Relaxed point defects in CdGa4Bi4S (R3m)

Each is one defect in a periodic cell, named by the atoms that it adds and removes. Nearby atoms may have rearranged, and its site needn't be the most stable one. Unless it was free, the lattice is the bulk crystal's, which may come from another functional.

One Cd vacancy (Bi28Cd6Ga28S7), relaxed in r2SCAN+rVV10:
69
Lattice="8.8289 7.6461 0 -11.0361 3.823 0 -22.0723 5.0974 17.9074" pbc="T T T"
Cd -6.587 3.74 0.023
Cd 2.177 3.84 0.026
Cd -2.153 3.891 0.024
Cd 4.419 7.61 0.025
Cd -4.499 7.665 0.025
Cd 0.032 7.664 0.026
S -0.002 2.69 0.748
S -4.529 10.129 0.75
S -4.353 2.544 0.788
S -6.651 6.323 0.784
S -2.233 6.425 0.787
S 2.21 6.373 0.814
S 0.129 10.124 0.752
Ga -11.036 6.414 3
Ga -4.45 10.18 3.003
Ga 0.041 10.172 3.005
Ga -4.391 2.537 3.096
Ga -6.642 6.358 3.092
Ga -2.21 6.397 3.095
Ga 2.209 6.373 3.123
Bi -13.206 5.083 3.995
Bi -8.862 5.078 3.984
Bi -4.416 5.096 4.03
Bi -2.206 8.962 3.984
Bi -11.046 8.927 4.051
Bi -6.617 8.908 4.051
Bi 2.223 8.927 4.062
Ga -13.233 5.102 6.725
Ga -8.839 5.091 6.71
Ga -2.207 8.931 6.709
Ga -15.459 8.915 6.759
Ga -11.041 8.937 6.766
Ga -6.629 8.906 6.766
Ga -8.803 12.735 6.781
Bi -11.034 3.822 7.706
Bi -17.675 7.648 7.719
Bi -13.243 7.649 7.718
Bi -8.84 7.632 7.71
Bi -4.4 7.648 7.703
Bi -11.04 11.489 7.712
Bi -6.59 11.457 7.726
Ga -22.074 7.636 10.442
Ga -8.833 7.641 10.444
Ga -15.435 11.475 10.437
Ga -11.05 11.483 10.444
Ga -17.69 7.647 10.461
Ga -13.238 7.667 10.459
Ga -6.598 11.449 10.465
Bi -15.454 6.373 11.367
Bi -11.038 6.364 11.401
Bi -17.648 10.204 11.395
Bi -13.24 10.214 11.444
Bi -8.835 10.198 11.388
Bi -15.427 14.003 11.449
Bi -19.885 6.365 11.452
Ga -15.459 6.371 14.091
Ga -22.084 10.177 14.139
Ga -17.646 10.197 14.133
Ga -19.881 14.029 14.128
Ga -20.034 6.285 14.201
Ga -13.243 10.373 14.193
Ga -15.302 13.92 14.198
Bi -17.683 5.128 15.055
Bi -24.305 8.884 15.056
Bi -19.854 8.894 15.058
Bi -15.416 8.92 15.057
Bi -22.104 12.743 15.057
Bi -17.648 12.766 15.057
Bi -13.249 12.737 15.571

One S vacancy (Bi28Cd7Ga28S6), relaxed in r2SCAN+rVV10:
69
Lattice="8.8289 7.6461 0 -11.0361 3.823 0 -22.0723 5.0974 17.9074" pbc="T T T"
Cd -6.714 3.816 0.03
Cd 0.022 7.712 0.027
Cd 4.473 7.708 0.024
Cd -4.394 7.78 0.035
Cd 0.003 0.478 0.336
S 2.264 6.449 0.822
S -2.235 6.475 0.827
S -0.034 10.227 0.842
S -4.402 10.275 0.836
S -4.5 2.576 0.865
S -6.534 6.375 0.85
Ga -11.033 6.064 2.447
Ga -4.39 2.472 3.207
Ga -6.644 6.317 3.19
Ga -2.176 6.316 3.165
Ga 2.168 6.285 3.154
Ga -4.434 10.196 3.163
Ga 0.041 10.195 3.166
Bi -11.047 8.611 3.796
Bi -13.129 5.111 4.034
Bi -8.925 5.113 4.019
Bi -2.193 8.891 4.039
Bi -4.415 5.049 4.074
Bi 2.204 8.842 4.08
Bi -6.622 8.881 4.066
Ga -11.04 8.786 6.597
Ga -13.226 5.081 6.781
Ga -8.84 5.072 6.761
Ga -15.45 8.88 6.802
Ga -6.618 8.886 6.794
Ga -2.201 8.881 6.764
Ga -8.839 12.689 6.808
Bi -11.049 11.348 7.633
Bi -11.03 3.783 7.723
Bi -17.675 7.607 7.711
Bi -13.228 7.627 7.735
Bi -8.841 7.617 7.702
Bi -4.406 7.615 7.728
Bi -6.603 11.44 7.72
Ga -8.845 7.648 10.445
Ga -11.05 11.417 10.392
Ga -22.071 7.629 10.458
Ga -17.685 7.636 10.452
Ga -13.229 7.675 10.489
Ga -15.439 11.46 10.46
Ga -6.602 11.461 10.461
Bi -19.878 6.322 11.378
Bi -15.454 6.38 11.368
Bi -11.036 6.36 11.406
Bi -17.666 10.194 11.369
Bi -8.829 10.199 11.376
Bi -15.438 14.004 11.422
Bi -13.241 10.221 11.468
Ga -19.903 6.293 14.13
Ga -15.451 6.402 14.103
Ga -17.666 10.211 14.104
Ga -22.077 10.258 14.148
Ga -19.854 14.052 14.113
Ga -13.256 10.267 14.235
Ga -15.417 13.954 14.164
Bi -24.276 8.907 15
Bi -19.882 8.89 14.983
Bi -17.644 5.123 15.073
Bi -15.47 8.941 15.077
Bi -22.059 12.794 15.083
Bi -17.671 12.751 15.069
Bi -13.241 12.797 15.306
Cd -24.765 9.223 17.764
Cd -19.393 9.183 17.754
